Relaxed surfaces of Si2Al7P7 (R3m)

Miller indices refer to the conventional cell with roughly a = 7.7 Å, c = 18.9 Å. A slab's termination, or an adsorbate's site, needn't be the most stable one. Unless it was free, the lattice is the bulk crystal's, which may come from another functional.

A (11-20) slab (21 Al, 21 P and 6 Si atoms), relaxed in r2SCAN with the first 16 atoms held:
48
Lattice="7.7484 0 0 -0.0229 10.966 0 0 0 23.6798" pbc="T T F"
Si 0.049 0.035 10.84
P 5.855 1.319 10.84
Si 1.938 1.373 10.84
Al 3.867 5.512 10.84
Al 7.717 5.469 10.84
P 1.909 6.844 10.84
P 5.798 6.857 10.84
Al 3.846 10.929 10.84
P 7.715 9.628 12.72
Al 1.903 2.738 12.803
Al 5.828 2.744 12.799
P -0.006 4.113 12.781
P 3.852 4.145 12.84
Al 1.943 8.227 12.761
Al 5.765 8.221 12.757
P 3.857 9.596 12.778
Si 5.755 7.03 6.555
P 1.93 1.475 6.726
P 5.798 1.469 6.821
P 2.035 6.879 6.937
Al 0.009 0.397 7.42
Al 3.845 0.366 7.408
Al 7.713 5.824 7.382
Si 3.986 5.909 7.455
Al 1.916 2.699 8.775
Al 5.828 2.709 8.819
Al 5.748 8.134 8.8
P -0.003 4.082 8.907
P 3.873 4.125 8.87
Al 1.935 8.223 8.898
P 3.869 9.56 8.915
P 7.695 9.59 8.985
P 1.937 1.329 14.723
P 5.803 1.345 14.719
Si 3.88 5.496 14.723
P 1.965 6.78 14.708
Si 5.787 6.797 14.742
Al -0.002 5.397 14.814
Al -0.023 10.942 14.762
Al 3.846 10.923 14.79
Al 1.898 3.074 16.217
Al 5.835 3.156 16.178
Al 1.963 8.598 16.227
Al 5.739 8.594 16.283
P 3.84 4.3 16.644
P -0.005 9.692 16.744
P 0.016 4.195 16.878
P 3.833 9.788 16.86

A (10-14) slab (21 Al, 21 P and 6 Si atoms), relaxed in r2SCAN with the first 16 atoms held:
48
Lattice="7.7598 0 0 0 10.966 0 0 0 23.6722" pbc="T T F"
P 2 4.121 10.841
P 5.76 4.121 10.841
Al 0 10.905 10.849
Al 3.88 10.927 10.834
Al 0 5.488 10.858
Si 3.88 5.494 10.904
P 1.939 9.572 10.857
P 5.821 9.572 10.857
P 0 1.29 12.838
P 3.88 1.332 12.777
Al 1.959 2.716 12.814
Al 5.801 2.716 12.814
P 0 6.828 12.793
Si 3.88 6.828 12.795
Al 1.917 8.192 12.763
Al 5.843 8.192 12.763
P 1.961 4.022 6.747
P 5.799 4.022 6.747
P 1.857 9.475 6.909
P 5.903 9.475 6.909
Al 0 5.07 7.372
Al 3.88 5.12 7.355
Si 0 10.611 7.528
Al 3.88 10.602 7.45
Al 1.992 2.804 8.793
Al 5.768 2.804 8.793
P 3.88 1.405 8.917
Si 0 1.451 8.876
P 0 6.824 8.907
Al 1.918 8.202 8.934
Al 5.841 8.202 8.934
P 3.88 6.808 8.979
P 1.873 9.663 14.651
P 5.887 9.663 14.651
Al 3.88 0.032 14.802
P 1.934 4.072 14.764
P 5.825 4.072 14.764
Al 3.88 5.447 14.81
Al 0 5.458 14.795
Si 0 0.043 14.869
Al 1.909 2.251 16.247
Al 5.851 2.251 16.247
Al 1.912 7.882 16.179
Al 5.848 7.882 16.179
P 3.88 1.204 16.816
P 0 6.74 16.785
P 3.88 6.822 16.764
Si 0 0.979 16.962

A (21-31) slab (35 Al, 35 P and 10 Si atoms), relaxed in r2SCAN with the first 32 atoms held:
80
Lattice="7.7484 0 0 3.8399 16.9004 0 0 0 25.5727" pbc="T T F"
Al 7.717 5.323 10.741
Al 5.805 13.794 10.727
Al 9.628 13.788 10.721
Al 3.867 5.365 10.751
P 3.829 15.167 11.009
P 1.909 6.661 11.057
P 5.798 6.673 11.06
P 7.72 15.122 11.058
Al 1.903 2.214 12.025
Al 5.828 2.221 12.022
Al 3.846 10.637 11.995
Si 7.775 10.707 12.012
P 7.742 3.558 12.32
P 5.832 11.957 12.306
Si 9.663 12.01 12.319
P 3.852 3.575 12.384
Al 1.943 7.566 13.245
Al 5.765 7.561 13.239
Al 3.844 16.038 13.269
Al 7.694 15.996 13.259
P 7.715 8.939 13.526
P 1.935 0.446 13.578
P 5.794 0.434 13.575
P 3.857 8.895 13.576
Al 7.732 4.41 14.513
Si 3.912 4.48 14.529
Al 5.805 12.894 14.54
Al 9.628 12.887 14.543
P 1.969 5.729 14.824
Si 5.801 5.782 14.836
P 7.72 14.231 14.837
P 3.829 14.248 14.902
Si 5.73 7.901 6.784
P 7.738 16.178 7.056
P 1.98 7.688 7.167
P 3.802 16.229 7.295
Al 7.658 6.664 7.427
Al 9.616 14.988 7.452
Si 3.948 6.765 7.694
Al 5.802 15.117 7.668
P 7.718 4.515 8.432
P 3.859 4.555 8.439
P 5.774 12.895 8.444
P 9.647 12.868 8.395
Al 1.911 3.289 8.644
Al 5.79 3.292 8.711
Al 3.84 11.68 8.827
Al 7.709 11.681 8.825
Al 5.735 8.258 9.262
Al 1.932 8.38 9.425
Al 7.719 16.802 9.364
Si 3.86 16.891 9.458
Si 1.935 1.24 9.783
P 5.829 1.248 9.808
P 3.885 9.666 9.833
P 7.673 9.691 9.923
Al 5.831 1.249 15.829
Al 1.926 1.42 15.775
Al 7.73 9.716 15.823
Al 3.855 9.653 15.865
P 3.899 2.708 16.008
P 5.784 11.073 16.042
P 7.721 2.641 16.09
P 9.676 11.057 16.055
Si 5.817 16.223 16.992
Al 1.982 6.739 17.124
Si 3.753 15.125 17.058
Al 5.731 6.741 17.192
Al 7.909 14.992 17.199
P 7.738 7.958 17.288
P 3.842 8.09 17.542
P 9.742 16.452 17.476
Al 3.888 4.138 17.929
Al 7.719 4.126 17.924
Al 9.659 12.392 17.935
Al 5.838 12.499 17.877
P 3.851 13.504 18.624
P 1.929 4.983 18.748
P 5.803 4.979 18.843
P 7.768 13.306 18.85

A (11-23) slab (28 Al, 28 P and 8 Si atoms), relaxed in r2SCAN with the first 24 atoms held:
64
Lattice="7.7484 0 0 -3.8628 12.8665 0 0 0 25.9857" pbc="T T F"
Al 3.917 1.157 10.714
Al -1.88 7.616 10.714
Al 1.943 7.614 10.722
Al 0.019 1.176 10.754
P 1.977 1.743 11.958
P 5.836 1.748 11.97
P 0.029 8.182 11.967
P 3.919 8.249 11.971
Al 0.04 10.504 12.347
Al 1.943 4.071 12.391
Al 5.869 4.064 12.387
Si 3.859 10.535 12.412
P 0.029 4.67 13.622
P -1.947 11.082 13.574
Si 1.971 11.105 13.623
P 3.919 4.63 13.676
Al 1.943 0.594 14.028
Al 5.869 0.596 14.021
Al 0.054 7.004 14.021
Al 3.905 7.022 14.06
P 0.029 1.162 15.274
P 3.919 1.229 15.278
P -1.886 7.589 15.265
P 1.973 7.595 15.277
Si -2.804 12.131 6.724
P 3.011 5.745 6.935
P 2.611 12.304 7.046
P 0.756 5.718 7.114
Al 1.863 1.245 7.751
Al 5.96 1.459 7.915
Al 3.771 7.709 7.904
Al 0.102 7.78 7.963
P -1.94 8.74 8.547
P 3.863 2.26 8.553
P 0.123 2.527 8.725
P 1.967 8.924 8.702
Al 3.821 4.636 8.904
Al -2.003 11.216 8.882
Si 0.156 4.782 9.143
Al 2.035 11.288 9.099
Si 5.838 5.254 10.182
P -0.028 11.684 10.211
P 2.015 5.241 10.365
P 3.963 11.635 10.435
Al -1.937 9.942 15.639
Al 0.112 3.503 15.677
Si 3.892 3.496 15.688
Al 1.993 9.888 15.677
P 5.8 4.067 16.813
P 0.06 10.582 16.867
P 3.885 10.56 16.892
Si 2.091 4.151 16.98
Al 5.792 6.408 17.418
Al 2.093 6.544 17.416
Al 0.015 0.01 17.461
Al 3.839 0.136 17.479
Si -0.688 8.993 18.213
Al 6.504 2.5 18.44
Al 4.601 8.978 18.38
Al 1.35 2.485 18.51
P 0.078 7.032 18.598
P 5.78 0.378 18.734
P 1.935 0.308 18.802
P 3.947 6.885 18.827
